Relaxed structures: Pb4SSe3

In Pb4SSe3, a fraction x of the Se atoms was replaced by Te. Every composition used one cell of 16 atoms with 6 of these sites, and the atoms and the lattice relaxed.

Pb4SSe3 (C2/m), relaxed in HSE06 (VASP):
{"group": "C2/m", "cell": {"a": 7.493, "b": 4.328, "c": 14.347, "beta": 100.0}, "sites": [["Pb", "4i", 0.1243, 0.5, 0.8728], ["Pb", "4i", 0.1272, 0, 0.3818], ["S", "2d", 0, 0.5, 0.5], ["Se", "2a", 0, 0, 0], ["Se", "4i", 0.2486, 0, 0.7457]]}

Pb4SSe3 (C2/m), relaxed in PBEsol (GPAW):
{"group": "C2/m", "cell": {"a": 7.406, "b": 4.274, "c": 14.173, "beta": 100.01}, "sites": [["Pb", "4i", 0.1241, 0.5, 0.8726], ["Pb", "4i", 0.1275, 0, 0.3823], ["S", "2d", 0, 0.5, 0.5], ["Se", "2a", 0, 0, 0], ["Se", "4i", 0.2485, 0, 0.7454]]}

Pb4STeSe2 (P21/m), relaxed in HSE06 (VASP):
{"group": "P2_1/m", "cell": {"a": 7.591, "b": 4.386, "c": 14.555, "beta": 99.93}, "sites": [["Pb", "2e", 0.1308, 0.25, 0.6112], ["Pb", "2e", 0.1321, 0.75, 0.1197], ["Pb", "2e", 0.384, 0.75, 0.8731], ["Pb", "2e", 0.388, 0.25, 0.3827], ["S", "2e", 0.2496, 0.75, 0.4956], ["Se", "2e", 0.2481, 0.25, 0.9933], ["Se", "2e", 0.4976, 0.25, 0.7446], ["Te", "2e", 0.0012, 0.25, 0.2538]]}

Pb4STeSe2 (P21/m), relaxed in PBEsol (GPAW):
{"group": "P2_1/m", "cell": {"a": 7.495, "b": 4.333, "c": 14.371, "beta": 99.91}, "sites": [["Pb", "2e", 0.1299, 0.25, 0.6107], ["Pb", "2e", 0.1345, 0.75, 0.1199], ["Pb", "2e", 0.3857, 0.75, 0.8732], ["Pb", "2e", 0.3879, 0.25, 0.3834], ["S", "2e", 0.2485, 0.75, 0.4944], ["Se", "2e", 0.2479, 0.25, 0.9925], ["Se", "2e", 0.4979, 0.25, 0.7445], ["Te", "2e", 0.0013, 0.25, 0.2539]]}

Pb4STeSe2 (P21/m), relaxed in r2SCAN (VASP):
{"group": "P2_1/m", "cell": {"a": 7.607, "b": 4.396, "c": 14.578, "beta": 99.93}, "sites": [["Pb", "2e", 0.1307, 0.25, 0.6109], ["Pb", "2e", 0.1328, 0.75, 0.1199], ["Pb", "2e", 0.3844, 0.75, 0.8733], ["Pb", "2e", 0.3883, 0.25, 0.3828], ["S", "2e", 0.2495, 0.75, 0.4953], ["Se", "2e", 0.2482, 0.25, 0.9932], ["Se", "2e", 0.4976, 0.25, 0.7445], ["Te", "2e", 0.0013, 0.25, 0.2539]]}

Pb4STe2Se (C2/m), relaxed in HSE06 (VASP):
{"group": "C2/m", "cell": {"a": 7.699, "b": 4.446, "c": 14.748, "beta": 100.0}, "sites": [["Pb", "4i", 0.1268, 0.5, 0.8808], ["Pb", "4i", 0.1298, 0, 0.3897], ["S", "2d", 0, 0.5, 0.5], ["Se", "2a", 0, 0, 0], ["Te", "4i", 0.2486, 0, 0.7456]]}

Pb4STe2Se (C2/m), relaxed in PBEsol (GPAW):
{"group": "C2/m", "cell": {"a": 7.61, "b": 4.392, "c": 14.541, "beta": 100.02}, "sites": [["Pb", "4i", 0.1268, 0.5, 0.8808], ["Pb", "4i", 0.1301, 0, 0.3905], ["S", "2d", 0, 0.5, 0.5], ["Se", "2a", 0, 0, 0], ["Te", "4i", 0.2485, 0, 0.7453]]}

Pb4STe2Se (C2/m), relaxed in r2SCAN (VASP):
{"group": "C2/m", "cell": {"a": 7.723, "b": 4.458, "c": 14.772, "beta": 100.02}, "sites": [["Pb", "4i", 0.1269, 0.5, 0.8809], ["Pb", "4i", 0.1299, 0, 0.39], ["S", "2d", 0, 0.5, 0.5], ["Se", "2a", 0, 0, 0], ["Te", "4i", 0.2485, 0, 0.7455]]}

Pb8S2Te5Se (P2/m), relaxed in PBEsol (GPAW):
{"group": "P2/m", "cell": {"a": 7.659, "b": 4.422, "c": 14.645, "beta": 100.01}, "sites": [["Pb", "2m", 0.1326, 0, 0.3918], ["Pb", "2m", 0.3842, 0, 0.123], ["Pb", "2n", 0.1341, 0.5, 0.8727], ["Pb", "2n", 0.3713, 0.5, 0.6069], ["S", "1f", 0, 0.5, 0.5], ["S", "1g", 0.5, 0, 0.5], ["Se", "1e", 0.5, 0.5, 0], ["Te", "1a", 0, 0, 0], ["Te", "2m", 0.2462, 0, 0.7379], ["Te", "2n", 0.2517, 0.5, 0.255]]}

Pb8S2Te5Se (P2/m), relaxed in r2SCAN (VASP):
{"group": "P2/m", "cell": {"a": 7.778, "b": 4.491, "c": 14.875, "beta": 100.01}, "sites": [["Pb", "2m", 0.1322, 0, 0.3911], ["Pb", "2m", 0.3837, 0, 0.1228], ["Pb", "2n", 0.1335, 0.5, 0.8727], ["Pb", "2n", 0.371, 0.5, 0.6074], ["S", "1f", 0, 0.5, 0.5], ["S", "1g", 0.5, 0, 0.5], ["Se", "1e", 0.5, 0.5, 0], ["Te", "1a", 0, 0, 0], ["Te", "2m", 0.2465, 0, 0.7384], ["Te", "2n", 0.2521, 0.5, 0.255]]}

Pb4STe3 (C2/m), relaxed in HSE06 (VASP):
{"group": "C2/m", "cell": {"a": 7.805, "b": 4.507, "c": 14.953, "beta": 100.0}, "sites": [["Pb", "4i", 0.1229, 0.5, 0.8691], ["Pb", "4i", 0.1311, 0, 0.3933], ["S", "2d", 0, 0.5, 0.5], ["Te", "2a", 0, 0, 0], ["Te", "4i", 0.2461, 0, 0.7384]]}

Pb4STe3 (C2/m), relaxed in PBEsol (GPAW):
{"group": "C2/m", "cell": {"a": 7.711, "b": 4.451, "c": 14.738, "beta": 100.02}, "sites": [["Pb", "4i", 0.1227, 0.5, 0.8687], ["Pb", "4i", 0.1315, 0, 0.3944], ["S", "2d", 0, 0.5, 0.5], ["Te", "2a", 0, 0, 0], ["Te", "4i", 0.246, 0, 0.7377]]}

Pb4STe3 (C2/m), relaxed in r2SCAN (VASP):
{"group": "C2/m", "cell": {"a": 7.833, "b": 4.522, "c": 14.976, "beta": 100.03}, "sites": [["Pb", "4i", 0.1229, 0.5, 0.8689], ["Pb", "4i", 0.1312, 0, 0.3937], ["S", "2d", 0, 0.5, 0.5], ["Te", "2a", 0, 0, 0], ["Te", "4i", 0.246, 0, 0.738]]}
